Relaxed surfaces of Ba5Ho8Mn4O21 (I4/m)

Miller indices refer to the conventional cell with roughly a = 13.9 Å, c = 5.7 Å. A slab's termination, or an adsorbate's site, needn't be the most stable one. Unless it was free, the lattice is the bulk crystal's, which may come from another functional.

A (110) slab with H2O added as an adsorbate (10 Ba, 2 H, 16 Ho, 8 Mn and 43 O atoms), relaxed in r2SCAN+U with the first 24 atoms held:
79
Lattice="10.1704 0 0 -3.2209 10.9844 0 0 0 23.956" pbc="T T F"
O 2.125 3.607 6.661
O 0.512 9.098 6.658
O 8.916 1.149 6.858
Ho -0.108 2.951 6.918
O 8.125 3.85 6.855
O 7.306 6.642 6.856
Ho -1.719 8.445 6.918
O 6.511 9.342 6.858
Ba 3.143 0.923 7.002
Ba 1.532 6.417 7.001
O 5.415 1.585 7.543
Ba 4.907 4.422 7.544
O 3.802 7.083 7.543
Ba 3.308 9.917 7.536
Mn 7.339 2.155 7.668
Mn 5.729 7.643 7.668
Ho 8.084 5.354 8.425
Ho 6.475 10.847 8.427
O 0.847 1.741 8.595
O 0.041 4.484 8.596
O -0.763 7.233 8.594
O -1.569 9.977 8.597
Mn 1.962 3.56 8.701
Mn 0.354 9.052 8.698
O 7.586 0.702 9.41
O 6.761 3.501 9.406
O 5.973 6.194 9.403
O 5.159 8.997 9.411
O 3.411 2.477 9.665
O 2.603 5.255 9.655
O 1.805 7.973 9.659
O 0.983 10.745 9.671
Ho 5.48 1.605 9.94
Ho 3.871 7.102 9.936
Ho 2.162 0.634 10.292
Ho 0.554 6.13 10.285
O 0.002 0 10.736
Ba -0.804 2.751 10.724
O 8.558 5.493 10.724
Ba -2.413 8.235 10.725
Ho 6.392 4.856 11.166
Ho 4.781 10.348 11.176
Ho 3.071 3.889 11.516
Ho 1.47 9.374 11.532
O 5.955 0.244 11.788
O 5.134 3.011 11.795
O 4.343 5.73 11.786
O 3.534 8.503 11.782
O 0.969 4.786 12.043
O 1.778 1.984 12.066
O 0.186 7.48 12.051
O -0.654 10.277 12.07
Mn 6.604 1.933 12.733
Mn 4.98 7.429 12.739
O 6.906 6.5 12.847
O 8.538 1.022 12.864
O 7.712 3.753 12.851
O 6.121 9.243 12.863
Ho 0.483 0.137 13.024
Ho -1.13 5.631 13.024
Mn 1.22 3.35 13.792
Mn -0.38 8.829 13.816
Ba 3.703 1.07 13.904
O 3.14 3.919 13.906
Ba 2.055 6.584 13.922
O 1.54 9.398 13.92
Ho 8.634 2.549 14.534
Ba 5.406 4.57 14.457
Ho 7.036 8.002 14.529
O 0.453 1.651 14.643
O -0.372 4.332 14.594
O -1.189 7.131 14.596
O -1.964 9.832 14.649
Ba 3.879 10.083 14.561
O 6.406 1.923 14.767
O 4.824 7.333 14.773
H 9.927 0.687 15.695
H 7.049 10.301 15.756
O 6.248 10.833 16.05

A (110) slab with H2O added as an adsorbate (10 Ba, 2 H, 16 Ho, 8 Mn and 43 O atoms), relaxed in r2SCAN+U with the first 24 atoms held:
79
Lattice="10.1704 0 0 -3.2209 10.9844 0 0 0 23.956" pbc="T T F"
O 2.125 3.607 6.661
O 0.512 9.098 6.658
O 8.916 1.149 6.858
Ho -0.108 2.951 6.918
O 8.125 3.85 6.855
O 7.306 6.642 6.856
Ho -1.719 8.445 6.918
O 6.511 9.342 6.858
Ba 3.143 0.923 7.002
Ba 1.532 6.417 7.001
O 5.415 1.585 7.543
Ba 4.907 4.422 7.544
O 3.802 7.083 7.543
Ba 3.308 9.917 7.536
Mn 7.339 2.155 7.668
Mn 5.729 7.643 7.668
Ho 8.084 5.354 8.425
Ho 6.475 10.847 8.427
O 0.847 1.741 8.595
O 0.041 4.484 8.596
O -0.763 7.233 8.594
O -1.569 9.977 8.597
Mn 1.962 3.56 8.701
Mn 0.354 9.052 8.698
O 7.596 0.71 9.417
O 6.757 3.512 9.395
O 5.98 6.21 9.407
O 5.141 9.005 9.41
O 3.402 2.471 9.658
O 2.597 5.255 9.669
O 1.809 7.978 9.657
O 0.987 10.749 9.666
Ho 5.484 1.609 9.933
Ho 3.872 7.104 9.94
Ho 2.162 0.638 10.268
Ho 0.547 6.137 10.301
Ba -0.805 2.753 10.745
O -1.603 5.49 10.738
Ba -2.399 8.203 10.724
O 6.947 10.982 10.724
Ho 6.393 4.852 11.173
Ho 4.784 10.336 11.18
Ho 3.076 3.896 11.512
Ho 1.477 9.383 11.523
O 5.98 0.257 11.785
O 5.114 3.005 11.762
O 4.342 5.738 11.798
O 3.538 8.495 11.793
O 0.202 7.499 12.048
O -0.661 10.273 12.035
O 1.724 1.995 12.067
O 0.959 4.803 12.075
Mn 6.664 1.971 12.678
Mn 5.015 7.435 12.747
O 7.662 3.76 12.83
O 6.173 9.221 12.819
O 6.921 6.491 12.868
Ho 0.526 0.084 12.956
O 8.606 1.002 12.955
Ho -1.14 5.548 13.07
Mn 1.223 3.349 13.762
Mn -0.379 8.834 13.815
Ba 3.816 1.104 13.853
O 3.138 3.92 13.883
Ba 2.095 6.624 13.859
O 1.531 9.418 13.904
Ba 5.427 4.557 14.455
Ho 7.072 8.021 14.539
O 6.262 1.991 14.649
O -0.413 4.13 14.602
O -1.155 7.108 14.6
Ba 3.877 10.061 14.614
Ho 8.584 2.331 14.727
O -1.976 9.866 14.652
O 0.663 1.531 14.771
O 4.859 7.414 14.787
H 0.864 0.752 15.316
O 8.411 0.712 16.24
H 9.137 0.483 16.824

A (110) slab with NH3 added as an adsorbate (10 Ba, 3 H, 16 Ho, 8 Mn, 1 N and 42 O atoms), relaxed in r2SCAN+U with the first 24 atoms held:
80
Lattice="10.1704 0 0 -3.2209 10.9844 0 0 0 23.956" pbc="T T F"
O 2.125 3.607 6.661
O 0.512 9.098 6.658
O 8.916 1.149 6.858
Ho -0.108 2.951 6.918
O 8.125 3.85 6.855
O 7.306 6.642 6.856
Ho -1.719 8.445 6.918
O 6.511 9.342 6.858
Ba 3.143 0.923 7.002
Ba 1.532 6.417 7.001
O 5.415 1.585 7.543
Ba 4.907 4.422 7.544
O 3.802 7.083 7.543
Ba 3.308 9.917 7.536
Mn 7.339 2.155 7.668
Mn 5.729 7.643 7.668
Ho 8.084 5.354 8.425
Ho 6.475 10.847 8.427
O 0.847 1.741 8.595
O 0.041 4.484 8.596
O -0.763 7.233 8.594
O -1.569 9.977 8.597
Mn 1.962 3.56 8.701
Mn 0.354 9.052 8.698
O 7.586 0.706 9.411
O 6.764 3.504 9.408
O 5.974 6.198 9.408
O 5.154 8.997 9.411
O 3.419 2.48 9.655
O 2.606 5.256 9.655
O 1.806 7.973 9.661
O 0.991 10.746 9.662
Ho 5.484 1.606 9.943
Ho 3.873 7.104 9.942
Ho 2.161 0.635 10.288
Ho 0.551 6.129 10.285
O -0.001 0.004 10.732
Ba -0.803 2.748 10.735
O 8.559 5.491 10.729
Ba -2.416 8.241 10.732
Ho 6.397 4.86 11.169
Ho 4.787 10.352 11.173
Ho 3.079 3.889 11.505
Ho 1.463 9.375 11.516
O 5.953 0.24 11.799
O 5.142 3.012 11.795
O 4.345 5.734 11.797
O 3.529 8.506 11.801
O 1.791 1.995 12.042
O 0.973 4.786 12.038
O 0.179 7.481 12.05
O -0.638 10.28 12.053
Mn 6.625 1.943 12.74
Mn 4.985 7.428 12.758
O 8.519 0.996 12.883
O 7.702 3.772 12.883
O 6.909 6.509 12.855
O 6.106 9.243 12.859
Ho 0.478 0.143 13.043
Ho -1.136 5.635 13.034
Mn 1.219 3.335 13.762
Mn -0.395 8.84 13.802
Ba 3.695 1.089 13.881
O 3.144 3.909 13.906
Ba 2.041 6.563 13.9
O 1.535 9.391 13.913
Ba 5.419 4.563 14.442
Ba 3.804 10.073 14.446
Ho 7.05 8.032 14.538
O 0.452 1.65 14.616
Ho 8.661 2.547 14.592
O -0.331 4.357 14.605
O -1.179 7.135 14.613
O -1.979 9.835 14.617
O 6.385 1.88 14.758
O 4.82 7.379 14.8
H -0.061 2.163 16.862
H -0.557 3.709 16.907
N 9.292 2.75 17.024
H 8.952 2.613 17.966

A (110) slab with NH3 added as an adsorbate (10 Ba, 3 H, 16 Ho, 8 Mn, 1 N and 42 O atoms), relaxed in r2SCAN+U with the first 24 atoms held:
80
Lattice="10.1704 0 0 -3.2209 10.9844 0 0 0 23.956" pbc="T T F"
O 2.125 3.607 6.661
O 0.512 9.098 6.658
O 8.916 1.149 6.858
Ho -0.108 2.951 6.918
O 8.125 3.85 6.855
O 7.306 6.642 6.856
Ho -1.719 8.445 6.918
O 6.511 9.342 6.858
Ba 3.143 0.923 7.002
Ba 1.532 6.417 7.001
O 5.415 1.585 7.543
Ba 4.907 4.422 7.544
O 3.802 7.083 7.543
Ba 3.308 9.917 7.536
Mn 7.339 2.155 7.668
Mn 5.729 7.643 7.668
Ho 8.084 5.354 8.425
Ho 6.475 10.847 8.427
O 0.847 1.741 8.595
O 0.041 4.484 8.596
O -0.763 7.233 8.594
O -1.569 9.977 8.597
Mn 1.962 3.56 8.701
Mn 0.354 9.052 8.698
O 7.583 0.703 9.408
O 6.76 3.502 9.404
O 5.972 6.196 9.403
O 5.156 8.995 9.409
O 3.413 2.477 9.667
O 2.604 5.255 9.656
O 1.807 7.975 9.66
O 0.985 10.745 9.675
Ho 5.48 1.606 9.944
Ho 3.871 7.102 9.939
Ho 2.159 0.634 10.301
Ho 0.552 6.13 10.283
O 10.169 -0.001 10.732
Ba -0.802 2.748 10.726
O 8.556 5.495 10.724
Ba 7.752 8.241 10.727
Ho 6.392 4.858 11.163
Ho 4.789 10.351 11.168
Ho 3.072 3.887 11.516
Ho 1.464 9.375 11.521
O 5.962 0.237 11.801
O 5.142 3.019 11.798
O 4.343 5.732 11.789
O 3.533 8.51 11.795
O 0.967 4.79 12.042
O 0.176 7.482 12.043
O 1.766 1.994 12.056
O -0.661 10.268 12.068
Mn 6.606 1.938 12.742
Mn 4.971 7.423 12.755
O 8.529 1.015 12.859
O 7.715 3.756 12.852
O 6.898 6.494 12.859
O 6.109 9.241 12.865
Ho 0.481 0.144 13.044
Ho -1.138 5.634 13.021
Mn 1.218 3.326 13.779
Mn -0.403 8.849 13.783
O 3.134 3.928 13.907
Ba 2.004 6.554 13.932
O 1.537 9.369 13.911
Ba 3.712 1.097 13.971
Ba 5.406 4.575 14.446
Ba 3.803 10.057 14.447
Ho 8.658 2.552 14.533
Ho 7.041 8.015 14.533
O 0.419 1.64 14.637
O -0.35 4.35 14.593
O -1.176 7.143 14.591
O -1.998 9.83 14.651
O 6.445 1.897 14.785
O 4.822 7.372 14.799
H -1.225 10.804 16.089
N 2.469 0.642 16.495
H 1.738 1.351 16.462
H 2.699 0.453 17.462

A (110) slab with NH3 added as an adsorbate (10 Ba, 3 H, 16 Ho, 8 Mn, 1 N and 42 O atoms), relaxed in r2SCAN+U with the first 24 atoms held:
80
Lattice="10.1704 0 0 -3.2209 10.9844 0 0 0 23.956" pbc="T T F"
O 2.125 3.607 6.661
O 0.512 9.098 6.658
O 8.916 1.149 6.858
Ho -0.108 2.951 6.918
O 8.125 3.85 6.855
O 7.306 6.642 6.856
Ho -1.719 8.445 6.918
O 6.511 9.342 6.858
Ba 3.143 0.923 7.002
Ba 1.532 6.417 7.001
O 5.415 1.585 7.543
Ba 4.907 4.422 7.544
O 3.802 7.083 7.543
Ba 3.308 9.917 7.536
Mn 7.339 2.155 7.668
Mn 5.729 7.643 7.668
Ho 8.084 5.354 8.425
Ho 6.475 10.847 8.427
O 0.847 1.741 8.595
O 0.041 4.484 8.596
O -0.763 7.233 8.594
O -1.569 9.977 8.597
Mn 1.962 3.56 8.701
Mn 0.354 9.052 8.698
O 7.589 0.71 9.404
O 6.756 3.512 9.409
O 5.987 6.208 9.413
O 5.151 9.005 9.401
O 2.623 5.255 9.634
O 3.39 2.465 9.697
O 1.813 7.974 9.65
O 0.977 10.745 9.671
Ho 5.481 1.606 9.944
Ho 3.88 7.104 9.935
Ho 2.156 0.621 10.288
Ho 0.564 6.125 10.277
Ba -0.801 2.76 10.738
O 8.563 5.475 10.742
Ba 7.749 8.224 10.722
O 6.95 10.974 10.723
Ho 6.387 4.859 11.193
Ho 4.779 10.352 11.162
Ho 3.099 3.911 11.518
Ho 1.471 9.354 11.516
O 5.961 0.235 11.783
O 5.151 2.99 11.782
O 4.347 5.737 11.774
O 3.545 8.509 11.784
O 0.998 4.779 12.003
O 0.195 7.47 12.035
O 1.708 1.961 12.118
O -0.673 10.254 12.051
Mn 6.698 1.953 12.695
O 6.912 6.552 12.844
Mn 4.97 7.423 12.768
O 6.126 9.262 12.847
O 8.577 1.067 12.855
Ho 0.45 0.143 12.987
O 7.646 3.835 12.975
Ho -1.141 5.663 13.021
Mn 1.227 3.296 13.713
Ba 3.863 1.138 13.823
Mn -0.411 8.924 13.809
O 3.13 3.872 13.89
O 1.537 9.383 13.894
Ba 1.97 6.538 13.952
O -0.24 4.341 14.518
Ho 7.05 8.063 14.538
Ba 3.812 10.086 14.458
Ba 5.448 4.639 14.591
O -1.155 7.197 14.573
O 6.323 1.695 14.651
Ho 8.523 2.731 14.739
O -2.025 9.942 14.679
O 4.862 7.409 14.806
O 0.327 1.554 14.902
H 0.695 0.81 15.404
N 7.468 3.873 16.417
H 8.036 4.558 16.907
H 6.94 3.384 17.134

A (110) slab (10 Ba, 16 Ho, 8 Mn and 42 O atoms), relaxed in r2SCAN+U with the first 24 atoms held:
76
Lattice="10.1704 0 0 -3.2209 10.9844 0 0 0 23.956" pbc="T T F"
O 2.125 3.607 6.661
O 0.512 9.098 6.658
O 8.916 1.149 6.858
Ho -0.108 2.951 6.918
O 8.125 3.85 6.855
O 7.306 6.642 6.856
Ho -1.719 8.445 6.918
O 6.511 9.342 6.858
Ba 3.143 0.923 7.002
Ba 1.532 6.417 7.001
O 5.415 1.585 7.543
Ba 4.907 4.422 7.544
O 3.802 7.083 7.543
Ba 3.308 9.917 7.536
Mn 7.339 2.155 7.668
Mn 5.729 7.643 7.668
Ho 8.084 5.354 8.425
Ho 6.475 10.847 8.427
O 0.847 1.741 8.595
O 0.041 4.484 8.596
O -0.763 7.233 8.594
O -1.569 9.977 8.597
Mn 1.962 3.56 8.701
Mn 0.354 9.052 8.698
O 7.584 0.705 9.41
O 6.762 3.503 9.408
O 5.972 6.197 9.408
O 5.153 8.996 9.41
O 3.418 2.48 9.658
O 2.603 5.255 9.659
O 1.806 7.972 9.66
O 0.992 10.746 9.661
Ho 5.482 1.607 9.943
Ho 3.871 7.102 9.943
Ho 2.163 0.636 10.289
Ho 0.552 6.128 10.287
O 10.169 0.001 10.729
Ba -0.806 2.747 10.729
O 8.557 5.493 10.728
Ba 7.753 8.239 10.729
Ho 6.394 4.858 11.168
Ho 4.783 10.35 11.169
Ho 3.074 3.886 11.514
Ho 1.463 9.377 11.515
O 5.953 0.239 11.799
O 5.139 3.014 11.799
O 4.344 5.732 11.798
O 3.529 8.506 11.799
O 1.792 1.991 12.048
O 0.972 4.79 12.049
O 0.179 7.483 12.048
O -0.638 10.283 12.051
Mn 6.594 1.935 12.757
Mn 4.983 7.427 12.757
O 8.516 1.011 12.861
O 7.71 3.754 12.862
O 6.905 6.503 12.86
O 6.099 9.246 12.863
Ho 0.472 0.14 13.032
Ho -1.139 5.633 13.031
Mn 1.217 3.341 13.79
Mn -0.395 8.834 13.791
Ba 3.645 1.072 13.914
O 3.143 3.905 13.913
Ba 2.032 6.563 13.918
O 1.533 9.395 13.914
Ho 8.664 2.543 14.54
Ba 5.414 4.572 14.452
Ho 7.053 8.034 14.541
Ba 3.804 10.063 14.452
O 0.432 1.645 14.602
O -0.36 4.345 14.601
O -1.178 7.136 14.602
O -1.972 9.837 14.603
O 6.433 1.888 14.797
O 4.822 7.38 14.798

A (110) slab with H added as an adsorbate (10 Ba, 1 H, 16 Ho, 8 Mn and 42 O atoms, net moment 1 μB), relaxed in r2SCAN+U with the first 24 atoms held:
77
Lattice="10.1704 0 0 -3.2209 10.9844 0 0 0 23.956" pbc="T T F"
O 2.125 3.607 6.661
O 0.512 9.098 6.658
O 8.916 1.149 6.858
Ho -0.108 2.951 6.918
O 8.125 3.85 6.855
O 7.306 6.642 6.856
Ho -1.719 8.445 6.918
O 6.511 9.342 6.858
Ba 3.143 0.923 7.002
Ba 1.532 6.417 7.001
O 5.415 1.585 7.543
Ba 4.907 4.422 7.544
O 3.802 7.083 7.543
Ba 3.308 9.917 7.536
Mn 7.339 2.155 7.668
Mn 5.729 7.643 7.668
Ho 8.084 5.354 8.425
Ho 6.475 10.847 8.427
O 0.847 1.741 8.595
O 0.041 4.484 8.596
O -0.763 7.233 8.594
O -1.569 9.977 8.597
Mn 1.962 3.56 8.701
Mn 0.354 9.052 8.698
O 7.603 0.716 9.413
O 6.778 3.501 9.435
O 5.978 6.194 9.43
O 5.164 9.006 9.408
O 3.442 2.49 9.604
O 2.632 5.259 9.605
O 1.813 7.967 9.643
O 0.992 10.753 9.649
Ho 5.503 1.601 9.946
Ho 3.887 7.12 9.945
Ho 2.175 0.634 10.294
Ho 0.563 6.136 10.288
O 0.018 0.025 10.745
Ba 9.311 2.732 10.708
O -1.588 5.481 10.747
Ba -2.404 8.241 10.754
Ho 6.393 4.859 11.213
Ho 4.791 10.352 11.196
Ho 3.109 3.893 11.358
Ho 1.481 9.386 11.506
O 5.967 0.248 11.768
O 5.106 3.016 11.81
O 4.311 5.709 11.824
O 3.54 8.507 11.771
O 0.191 7.485 12.023
O -0.635 10.283 12.036
O 1.921 2.038 12.067
O 1.103 4.809 12.054
Mn 5.021 7.432 12.735
Mn 6.59 1.942 12.771
O 8.518 1.01 12.884
O 7.686 3.764 12.904
O 6.901 6.479 12.904
O 6.101 9.255 12.898
Ho -1.128 5.647 13.044
Ho 0.478 0.12 13.051
Mn 1.179 3.322 13.641
Mn -0.388 8.831 13.769
Ba 2.102 6.67 13.938
O 1.542 9.413 13.889
Ba 3.7 0.992 13.996
O -0.321 4.327 14.541
Ba 3.849 10.058 14.533
O 0.46 1.661 14.567
Ho 8.684 2.544 14.591
O 3.053 3.879 14.558
Ba 5.591 4.649 14.631
O -1.152 7.155 14.576
Ho 7.079 8.031 14.64
O -1.94 9.833 14.604
O 4.691 7.362 14.702
O 6.379 1.856 14.767
H 2.766 3.794 15.479

A (110) slab with H added as an adsorbate (10 Ba, 1 H, 16 Ho, 8 Mn and 42 O atoms, net moment 1 μB), relaxed in r2SCAN+U with the first 24 atoms held:
77
Lattice="10.1704 0 0 -3.2209 10.9844 0 0 0 23.956" pbc="T T F"
O 2.125 3.607 6.661
O 0.512 9.098 6.658
O 8.916 1.149 6.858
Ho -0.108 2.951 6.918
O 8.125 3.85 6.855
O 7.306 6.642 6.856
Ho -1.719 8.445 6.918
O 6.511 9.342 6.858
Ba 3.143 0.923 7.002
Ba 1.532 6.417 7.001
O 5.415 1.585 7.543
Ba 4.907 4.422 7.544
O 3.802 7.083 7.543
Ba 3.308 9.917 7.536
Mn 7.339 2.155 7.668
Mn 5.729 7.643 7.668
Ho 8.084 5.354 8.425
Ho 6.475 10.847 8.427
O 0.847 1.741 8.595
O 0.041 4.484 8.596
O -0.763 7.233 8.594
O -1.569 9.977 8.597
Mn 1.962 3.56 8.701
Mn 0.354 9.052 8.698
O 7.593 0.708 9.407
O 6.785 3.508 9.4
O 5.988 6.2 9.402
O 5.152 9.002 9.41
O 3.437 2.48 9.639
O 2.619 5.259 9.628
O 1.803 7.976 9.667
O 0.996 10.745 9.675
Ho 3.869 7.107 9.934
Ho 5.5 1.606 9.951
Ho 2.171 0.637 10.289
Ho 0.56 6.128 10.282
O 10.138 0.026 10.747
Ba -0.803 2.75 10.718
O 8.557 5.459 10.748
Ba 7.75 8.238 10.724
Ho 6.396 4.867 11.167
Ho 4.766 10.339 11.17
Ho 3.135 3.888 11.481
Ho 1.465 9.39 11.536
O 4.368 5.739 11.745
O 5.996 0.247 11.789
O 5.208 3.03 11.757
O 3.528 8.513 11.782
O 1.778 2.002 11.989
O 0.981 4.776 11.984
O 0.145 7.466 12.041
O -0.685 10.253 12.03
Mn 6.585 1.935 12.833
Mn 4.943 7.413 12.76
O 6.894 6.515 12.852
O 6.08 9.239 12.858
Ho 0.418 0.126 13.015
Ho -1.17 5.63 13.03
O 8.486 1.012 13.067
O 7.687 3.748 13.075
Mn 1.26 3.365 13.593
Mn -0.429 8.796 13.721
O 3.149 3.959 13.846
O 1.496 9.336 13.904
Ba 1.899 6.492 14.032
Ba 3.335 0.985 14.154
Ba 5.369 4.646 14.507
Ho 7.04 8.037 14.54
Ba 3.768 9.96 14.488
O 0.634 1.678 14.573
O -0.166 4.432 14.574
O -1.2 7.124 14.602
O -1.969 9.847 14.581
Ho 8.918 2.624 14.663
O 5.785 1.698 14.788
O 4.822 7.377 14.802
H 6.326 1.854 15.593

A (110) slab with H added as an adsorbate (10 Ba, 1 H, 16 Ho, 8 Mn and 42 O atoms, net moment 1 μB), relaxed in r2SCAN+U with the first 24 atoms held:
77
Lattice="10.1704 0 0 -3.2209 10.9844 0 0 0 23.956" pbc="T T F"
O 2.125 3.607 6.661
O 0.512 9.098 6.658
O 8.916 1.149 6.858
Ho -0.108 2.951 6.918
O 8.125 3.85 6.855
O 7.306 6.642 6.856
Ho -1.719 8.445 6.918
O 6.511 9.342 6.858
Ba 3.143 0.923 7.002
Ba 1.532 6.417 7.001
O 5.415 1.585 7.543
Ba 4.907 4.422 7.544
O 3.802 7.083 7.543
Ba 3.308 9.917 7.536
Mn 7.339 2.155 7.668
Mn 5.729 7.643 7.668
Ho 8.084 5.354 8.425
Ho 6.475 10.847 8.427
O 0.847 1.741 8.595
O 0.041 4.484 8.596
O -0.763 7.233 8.594
O -1.569 9.977 8.597
Mn 1.962 3.56 8.701
Mn 0.354 9.052 8.698
O 7.596 0.7 9.402
O 6.784 3.509 9.406
O 5.967 6.184 9.405
O 5.162 8.99 9.417
O 0.985 10.752 9.638
O 3.423 2.487 9.653
O 2.586 5.251 9.691
O 1.802 7.966 9.655
Ho 5.489 1.607 9.923
Ho 3.871 7.104 9.943
Ho 2.166 0.643 10.293
Ho 0.549 6.129 10.28
O -0.006 0.02 10.745
Ba 9.361 2.736 10.738
O -1.611 5.495 10.731
Ba -2.411 8.272 10.728
Ho 6.392 4.87 11.17
Ho 4.778 10.345 11.184
Ho 3.107 3.878 11.518
Ho 1.46 9.394 11.505
O 5.948 0.239 11.743
O 5.169 3.035 11.761
O 4.348 5.747 11.789
O 3.522 8.493 11.797
O 1.805 2.001 12.043
O 0.162 7.48 12.033
O -0.641 10.276 12.037
O 0.924 4.775 12.115
Mn 6.616 1.934 12.692
Mn 5.04 7.446 12.726
O 6.943 6.514 12.85
O 8.477 0.961 12.92
O 7.793 3.754 12.935
O 6.123 9.244 12.866
Ho 0.468 0.158 13.05
Ho -1.137 5.676 12.985
Mn 1.242 3.348 13.743
Ba 2.175 6.637 13.838
Mn -0.383 8.832 13.792
O 3.155 3.91 13.893
O 1.542 9.398 13.888
Ba 3.713 1.067 13.962
Ba 3.814 10.073 14.52
O 0.374 1.75 14.557
Ho 8.564 2.508 14.632
Ba 5.429 4.57 14.552
O -1.146 7.109 14.619
Ho 7.073 8.024 14.577
O -1.962 9.838 14.598
O 6.3 1.789 14.663
O 4.813 7.37 14.742
O -0.356 4.448 14.798
H -0.514 5.092 15.501
